Relaxed surfaces of Fe2MnSn3 (Cmmm)

Miller indices refer to the conventional cell with roughly a = 5.4 Å, b = 9.3 Å, c = 4.5 Å. A slab's termination, or an adsorbate's site, needn't be the most stable one. Unless it was free, the lattice is the bulk crystal's, which may come from another functional.

A (001) slab (6 Fe, 3 Mn and 9 Sn atoms, net moment 24.2 μB), relaxed in r2SCAN with the first 6 atoms held:
18
Lattice="5.3269 0 0 -2.6635 4.6602 0 0 0 25.5763" pbc="T T F"
Sn 2.663 1.568 11.659
Sn 0 3.092 11.659
Sn 0 0 13.918
Mn 2.663 0 13.918
Fe -1.332 2.33 13.918
Fe 1.332 2.33 13.918
Sn 2.663 1.573 7.057
Sn 0 3.087 7.057
Sn 0 0 9.322
Mn 2.663 0 9.399
Fe -1.332 2.33 9.402
Fe 1.332 2.33 9.402
Sn 2.663 1.567 16.186
Sn 0 3.093 16.186
Fe -1.332 2.33 18.435
Fe 1.332 2.33 18.435
Mn 2.663 0 18.579
Sn 0 0 18.953

A (001) slab (12 Fe, 6 Mn and 18 Sn atoms, net moment 48.2 μB), relaxed in r2SCAN:
36
Lattice="5.3676 0 0 -0.0811 9.2497 0 0 0 27.8356" pbc="T T F"
Sn -0.027 6.051 7.13
Sn 2.589 7.823 7.13
Mn 1.322 2.312 9.133
Sn 2.662 4.637 9.121
Sn 5.268 9.238 9.121
Fe 4.005 2.312 9.372
Fe -0.036 4.642 9.397
Fe 1.281 6.937 9.449
Fe 2.598 9.232 9.397
Mn 3.965 6.937 9.452
Sn 2.666 1.545 11.613
Sn -0.023 3.08 11.613
Sn -0.04 6.152 11.691
Sn 2.602 7.723 11.691
Sn 0 0 13.918
Fe 2.684 0 13.918
Mn 1.322 2.312 13.873
Fe 4.005 2.312 13.883
Fe -0.041 4.625 13.918
Sn 2.643 4.625 13.918
Fe 1.281 6.937 13.953
Mn 3.965 6.937 13.963
Sn 2.685 1.527 16.145
Sn 5.326 3.098 16.145
Sn 5.309 6.169 16.223
Sn 2.62 7.705 16.223
Fe 2.689 0.017 18.438
Mn 1.322 2.312 18.383
Fe 4.005 2.312 18.386
Fe 5.322 4.607 18.438
Fe 1.281 6.937 18.463
Sn 0.019 0.012 18.715
Sn 2.625 4.613 18.715
Mn 3.965 6.937 18.702
Sn 2.698 1.427 20.706
Sn 5.313 3.198 20.706

A (110) slab (12 Fe, 6 Mn and 18 Sn atoms, net moment 47.8 μB), relaxed in r2SCAN:
36
Lattice="5.3676 0 0 0 9.0371 0 0 0 28.1546" pbc="T T F"
Sn 5.334 0 7.039
Fe 2.63 0 7.349
Sn 2.637 2.312 8.498
Sn 2.637 6.725 8.498
Fe 1.35 0 9.442
Mn 4.026 0 9.438
Mn 4.028 4.519 9.446
Fe 1.347 4.519 9.553
Sn 0.028 2.264 10.148
Sn 0.028 6.773 10.148
Fe 0.027 0 11.743
Sn 2.708 0 11.732
Fe 0.059 4.519 11.777
Sn 2.748 4.519 11.817
Sn 0.043 2.263 13.271
Sn 0.043 6.774 13.271
Mn 1.412 0 14.049
Fe 4.082 0 14.035
Mn 1.393 4.519 14.105
Fe 4.092 4.519 14.12
Sn 2.763 2.255 14.883
Sn 2.763 6.782 14.883
Sn 0.057 0 16.337
Fe 2.746 0 16.378
Sn 0.097 4.519 16.423
Fe 2.778 4.519 16.412
Sn 2.778 2.254 18.007
Sn 2.778 6.783 18.007
Fe 1.459 0 18.601
Mn 4.145 0 18.708
Fe 1.456 4.519 18.712
Mn 4.147 4.519 18.717
Sn 0.168 2.206 19.657
Sn 0.168 6.831 19.657
Fe 0.175 4.519 20.806
Sn 2.839 4.519 21.116

A (010) slab (12 Fe, 6 Mn and 18 Sn atoms, net moment 47.5 μB), relaxed in r2SCAN:
36
Lattice="5.3269 0 0 0 9.0371 0 0 0 28.2606" pbc="T T F"
Sn 0 0 7.11
Mn 2.663 0 7.218
Sn 2.663 2.334 8.497
Sn 2.663 6.703 8.497
Fe 1.357 0 9.473
Fe 3.97 0 9.473
Fe 1.341 4.519 9.543
Fe 3.986 4.519 9.543
Sn 0 2.267 10.111
Sn 0 6.77 10.111
Mn 0 0 11.759
Sn 2.663 0 11.782
Mn 0 4.519 11.801
Sn 2.663 4.519 11.846
Sn 0 2.264 13.333
Sn 0 6.773 13.333
Fe 1.335 0 14.102
Fe 3.992 0 14.102
Fe 1.329 4.519 14.159
Fe 3.998 4.519 14.159
Sn 2.663 2.255 14.927
Sn 2.663 6.782 14.927
Sn 0 0 16.415
Mn 2.663 0 16.46
Sn 0 4.519 16.478
Mn 2.663 4.519 16.502
Sn 2.663 2.251 18.149
Sn 2.663 6.786 18.149
Fe 1.323 0 18.718
Fe 4.004 0 18.718
Fe 1.306 4.519 18.787
Fe 4.021 4.519 18.787
Sn 0 2.185 19.764
Sn 0 6.852 19.764
Mn 0 4.519 21.042
Sn 2.663 4.519 21.151

A (221) slab (10 Fe, 5 Mn and 15 Sn atoms, net moment 41.9 μB), relaxed in r2SCAN:
30
Lattice="5.3676 0 0 -2.6433 10.1517 0 0 0 23.1872" pbc="T T F"
Sn -0.202 8.785 7.063
Sn 2.736 6.141 7.327
Mn 4.017 1.007 7.423
Fe 1.442 1.008 7.593
Sn 0.061 3.476 7.566
Fe 0.071 6.12 7.602
Sn 2.694 2.765 9.116
Fe 1.352 5.101 9.513
Mn 4.04 5.087 9.523
Sn 2.709 10.048 9.484
Fe 2.674 0.018 9.562
Sn 0.038 7.477 9.864
Sn 2.685 6.723 11.273
Sn 0 4.022 11.594
Fe 2.684 4.022 11.594
Mn -1.322 9.098 11.594
Fe 1.362 9.098 11.594
Sn 2.683 1.322 11.914
Sn -0.038 0.568 13.323
Fe 2.693 8.027 13.626
Fe 4.016 2.944 13.674
Mn 1.327 2.958 13.664
Sn 0.015 8.149 13.703
Sn 2.674 5.28 14.071
Fe -0.071 1.924 15.586
Sn -0.061 4.569 15.622
Fe -1.442 7.037 15.594
Mn 1.351 7.037 15.764
Sn 2.632 1.903 15.86
Sn -2.442 9.411 16.124
